Relaxed structures: R-3m PtCoO2(01-12) on P-4m2 AlInP2(100) [zincblende (110)]

4 cells of PtCoO2(01-12) on 3 of AlInP2(100), with [2-1-10] along [001]; the film is strained by +1.0% and −2.6% in the plane and +1.0% along its normal. The learned potential PET-MAD placed the film on the substrate, for up to three pairs of terminations. DFT then relaxed up to 6 Å on each side of the interface, with the rest of the substrate held and the rest of the film rigid, and the same atoms of each slab alone.

The interface (15 Al, 20 Co, 15 In, 40 O, 30 P and 20 Pt atoms), relaxed in r2SCAN+rVV10:
140
Lattice="0 5.688 0 -11.9988 0 0 0 0 44.8" pbc="T T F"
P -10.004 3.938 7.26
P -6.004 3.938 7.26
P -2.005 3.938 7.26
In -8.005 5.266 7.842
In -4.005 5.266 7.842
In -0.006 5.266 7.842
Al -9.998 2.82 9.348
Al -5.999 2.82 9.348
Al -1.999 2.82 9.348
P -8 1.528 9.398
P -4 1.528 9.398
P 0 1.528 9.398
P -9.998 4.105 11.391
P -5.998 4.105 11.391
P -1.999 4.105 11.391
In -11.997 5.67 11.438
In -7.997 5.67 11.438
In -3.997 5.67 11.438
P -7.999 1.55 13.406
P -4 1.55 13.406
P 0 1.55 13.406
Al -9.999 2.844 13.406
Al -5.999 2.844 13.406
Al -2 2.844 13.406
In -7.999 0 15.406
In -4 0 15.406
In 0 0 15.406
P -9.999 4.138 15.406
P -5.999 4.138 15.406
P -2 4.138 15.406
P -7.999 1.55 17.406
P -4 1.55 17.406
P 0 1.55 17.406
Al -9.999 2.844 17.406
Al -5.999 2.844 17.406
Al -2 2.844 17.406
In -7.999 0 19.405
In -4 0 19.405
In 0 0 19.405
P -9.999 4.138 19.405
P -5.999 4.138 19.405
P -2 4.138 19.405
Al -1.965 2.777 21.331
P -11.941 1.558 21.405
P -4.031 1.595 21.355
Al -6.049 2.848 21.396
Al -9.954 2.884 21.442
P -7.996 1.507 21.494
P -1.982 4.202 23.168
In -4.009 5.595 23.203
In -0.018 0.028 23.432
P -5.999 4.084 23.435
P -9.942 4.27 23.425
In -7.916 0.087 23.665
P -3.617 1.301 25.217
P -0.196 1.781 25.205
Al -2.135 3.044 25.16
Al -5.579 2.632 25.259
Al -10.15 2.935 25.338
P -7.963 1.715 25.703
O -5.116 3.309 26.883
O -10.938 0.352 27.004
O -5.162 0.378 27.024
O -10.929 3.336 26.973
Co -0.039 1.8 27.431
Pt -3.227 0.438 27.486
Pt -3.106 3.332 27.466
Pt -9.078 0.401 27.631
Co -6.208 1.81 27.578
Co -6.136 4.7 27.636
Co -0.066 4.715 27.55
Pt -9.063 3.311 27.681
O -1.23 0.444 28.025
O -1.198 3.262 28.046
O -7.212 0.404 28.237
O -7.201 3.271 28.215
O -11.585 1.86 29.378
O -5.571 1.856 29.412
O -11.595 4.702 29.368
O -5.576 4.688 29.429
Co -0.699 0.446 29.901
Co -0.694 3.272 29.907
Pt -9.705 4.713 29.947
Pt -3.676 4.704 29.925
Co -6.677 0.432 29.994
Pt -9.713 1.854 30.006
Pt -3.688 1.865 29.956
Co -6.679 3.27 29.985
O -7.797 1.853 30.527
O -1.791 1.861 30.491
O -7.802 4.7 30.521
O -1.79 4.705 30.483
O -0.167 0.435 31.745
O -0.166 3.281 31.749
O -6.16 0.435 31.791
O -6.162 3.279 31.787
Pt -10.269 0.435 32.32
Pt -4.27 0.435 32.32
Co -7.269 1.857 32.322
Co -1.27 1.857 32.322
Pt -10.269 3.279 32.32
Pt -4.27 3.279 32.32
Co -7.269 4.702 32.322
Co -1.27 4.702 32.322
O -8.372 0.435 32.868
O -2.372 0.435 32.868
O -8.372 3.279 32.868
O -2.372 3.279 32.868
O -6.737 1.857 34.122
O -0.737 1.857 34.122
O -6.737 4.701 34.122
O -0.737 4.701 34.122
Pt -10.835 1.856 34.646
Pt -4.835 1.856 34.646
Pt -10.835 4.7 34.646
Pt -4.835 4.7 34.646
Co -7.832 0.434 34.689
Co -1.832 0.434 34.689
Co -7.832 3.278 34.689
Co -1.832 3.278 34.689
O -8.935 1.856 35.223
O -2.935 1.856 35.223
O -8.935 4.7 35.223
O -2.935 4.7 35.223
O -7.31 0.433 36.513
O -1.311 0.433 36.513
O -7.31 3.277 36.513
O -1.311 3.277 36.513
Pt -11.374 0.435 36.97
Pt -5.375 0.435 36.97
Co -8.487 1.853 37.022
Co -2.487 1.853 37.022
Pt -11.374 3.279 36.97
Pt -5.375 3.279 36.97
Co -8.487 4.697 37.022
Co -2.487 4.697 37.022
O -9.524 0.431 37.573
O -3.524 0.431 37.573
O -9.524 3.275 37.573
O -3.524 3.275 37.573

The strained slab of R-3m PtCoO2(01-12) alone (20 Co, 40 O and 20 Pt atoms), relaxed in r2SCAN+rVV10:
80
Lattice="0 5.688 0 -11.9988 0 0 0 0 24" pbc="T T F"
O -10.941 0.458 6.727
O -4.941 0.458 6.727
O -10.941 3.302 6.727
O -4.942 3.302 6.727
Pt -9.086 0.459 7.33
Pt -3.086 0.459 7.33
Co -11.975 1.881 7.28
Co -5.975 1.88 7.28
Pt -9.086 3.303 7.33
Pt -3.086 3.303 7.33
Co -11.975 4.724 7.28
Co -5.975 4.724 7.28
O -7.149 0.458 7.799
O -1.149 0.458 7.799
O -7.149 3.302 7.799
O -1.15 3.302 7.799
O -11.543 1.88 9.092
O -5.544 1.88 9.092
O -11.543 4.724 9.092
O -5.544 4.724 9.092
Co -6.652 0.458 9.619
Co -0.653 0.458 9.619
Co -6.653 3.302 9.619
Co -0.653 3.302 9.619
Pt -9.655 1.88 9.657
Pt -3.656 1.88 9.657
Pt -9.655 4.724 9.657
Pt -3.656 4.724 9.657
O -7.758 1.88 10.188
O -1.759 1.88 10.188
O -7.758 4.724 10.188
O -1.759 4.724 10.188
O -6.129 0.458 11.45
O -0.13 0.458 11.45
O -6.129 3.302 11.45
O -0.13 3.302 11.45
Pt -10.233 0.458 12.001
Pt -4.234 0.458 12.001
Co -7.233 1.88 12.002
Co -1.233 1.88 12.002
Pt -10.233 3.302 12.001
Pt -4.234 3.302 12.001
Co -7.233 4.724 12.002
Co -1.233 4.724 12.002
O -8.335 0.458 12.548
O -2.336 0.458 12.548
O -8.335 3.302 12.548
O -2.336 3.302 12.548
O -6.7 1.88 13.803
O -0.701 1.88 13.803
O -6.7 4.723 13.803
O -0.701 4.723 13.803
Pt -10.798 1.878 14.327
Pt -4.799 1.878 14.327
Pt -10.798 4.722 14.327
Pt -4.799 4.722 14.327
Co -7.795 0.457 14.37
Co -1.796 0.457 14.37
Co -7.795 3.301 14.37
Co -1.796 3.301 14.37
O -8.898 1.879 14.904
O -2.899 1.879 14.904
O -8.898 4.723 14.904
O -2.899 4.723 14.904
O -7.274 0.456 16.194
O -1.274 0.456 16.194
O -7.274 3.3 16.194
O -1.274 3.3 16.194
Pt -11.338 0.458 16.651
Pt -5.339 0.458 16.651
Co -8.45 1.876 16.703
Co -2.451 1.876 16.703
Pt -11.338 3.302 16.651
Pt -5.339 3.302 16.651
Co -8.45 4.72 16.703
Co -2.451 4.72 16.703
O -9.487 0.454 17.254
O -3.488 0.454 17.254
O -9.487 3.298 17.254
O -3.488 3.298 17.254

The interface (15 Al, 20 Co, 15 In, 40 O, 30 P and 20 Pt atoms), relaxed in r2SCAN+rVV10:
140
Lattice="0 5.688 0 -11.9988 0 0 0 0 44.8" pbc="T T F"
P -8.002 1.447 7.147
P -4.002 1.447 7.147
P -0.003 1.447 7.147
Al -10.001 2.474 7.822
Al -6.002 2.474 7.822
Al -2.002 2.474 7.822
In -11.997 0.021 9.272
In -7.998 0.021 9.272
In -3.998 0.021 9.272
P -9.999 4.163 9.44
P -5.999 4.163 9.44
P -2 4.163 9.44
P -7.998 1.526 11.359
P -3.999 1.526 11.359
P 0.001 1.526 11.359
Al -9.998 2.829 11.417
Al -5.998 2.829 11.417
Al -1.999 2.829 11.417
In -7.999 0 13.389
In -4 0 13.389
In 0 0 13.389
P -9.999 4.138 13.389
P -5.999 4.138 13.389
P -2 4.138 13.389
P -7.999 1.55 15.388
P -4 1.55 15.388
P 0 1.55 15.388
Al -9.999 2.844 15.388
Al -5.999 2.844 15.388
Al -2 2.844 15.388
In -7.999 0 17.388
In -4 0 17.388
In 0 0 17.388
P -9.999 4.138 17.388
P -5.999 4.138 17.388
P -2 4.138 17.388
P -7.999 1.55 19.388
P -4 1.55 19.388
P 0 1.55 19.388
Al -9.999 2.844 19.388
Al -5.999 2.844 19.388
Al -2 2.844 19.388
P -10.021 4.176 21.349
In -7.986 5.62 21.319
In -3.953 0.056 21.435
In -0.005 0.064 21.413
P -5.943 4.166 21.395
P -1.978 4.155 21.428
P -7.972 1.548 23.224
P -11.903 1.687 23.387
P -3.971 1.668 23.434
Al -6.034 2.825 23.357
Al -9.873 2.937 23.36
Al -1.927 2.929 23.505
In -11.781 5.49 25.012
In -4.04 5.668 25.28
P -6.129 4.147 25.401
P -9.648 4.215 25.356
P -1.949 4.276 25.442
In -8.192 0.702 25.574
O -5.752 3.34 26.875
O -11.796 0.487 27.098
O -11.825 3.26 27.11
O -5.754 0.546 27.163
Co -6.934 1.889 27.544
Pt -9.924 3.344 27.62
Co -0.915 4.684 27.621
Co -6.832 4.783 27.616
Co -0.861 1.897 27.711
Pt -3.854 3.328 27.673
Pt -9.9 0.512 27.775
Pt -3.905 0.558 27.834
O -7.978 3.359 28.151
O -7.961 0.504 28.275
O -1.979 0.47 28.252
O -1.991 3.304 28.284
O -0.35 1.924 29.508
O -6.337 1.969 29.516
O -6.351 4.781 29.491
O -0.35 4.767 29.489
Pt -10.45 1.961 30.043
Co -7.459 3.369 30.02
Co -7.437 0.532 30.055
Co -1.451 0.498 30.053
Pt -4.474 1.969 30.126
Co -1.454 3.351 30.069
Pt -10.467 4.779 30.088
Pt -4.467 4.775 30.079
O -2.557 1.934 30.63
O -8.556 1.954 30.605
O -8.562 4.796 30.615
O -2.562 4.775 30.621
O -6.928 0.527 31.881
O -0.928 0.523 31.879
O -6.93 3.372 31.862
O -0.927 3.369 31.883
Pt -11.034 0.525 32.43
Pt -5.034 0.525 32.43
Co -8.033 1.947 32.432
Co -2.034 1.947 32.432
Pt -11.034 3.369 32.43
Pt -5.034 3.369 32.43
Co -8.033 4.791 32.432
Co -2.034 4.791 32.432
O -9.136 0.525 32.978
O -3.136 0.525 32.978
O -9.136 3.369 32.978
O -3.136 3.369 32.978
O -7.501 1.947 34.232
O -1.501 1.947 34.232
O -7.501 4.791 34.232
O -1.501 4.791 34.232
Co -8.596 0.524 34.799
Co -2.596 0.524 34.799
Pt -11.599 1.946 34.757
Pt -5.599 1.946 34.757
Co -8.596 3.368 34.799
Co -2.596 3.368 34.799
Pt -11.599 4.79 34.757
Pt -5.599 4.79 34.757
O -9.699 1.946 35.333
O -3.699 1.946 35.333
O -9.699 4.79 35.333
O -3.699 4.79 35.333
O -8.074 0.523 36.624
O -2.075 0.523 36.624
O -8.074 3.367 36.624
O -2.075 3.367 36.624
Pt -6.139 0.525 37.08
Pt -0.14 0.525 37.08
Co -9.251 1.943 37.132
Co -3.252 1.943 37.132
Pt -6.139 3.369 37.08
Pt -0.14 3.369 37.08
Co -9.251 4.787 37.132
Co -3.252 4.787 37.132
O -10.288 0.521 37.683
O -4.288 0.521 37.683
O -10.288 3.365 37.683
O -4.288 3.365 37.683
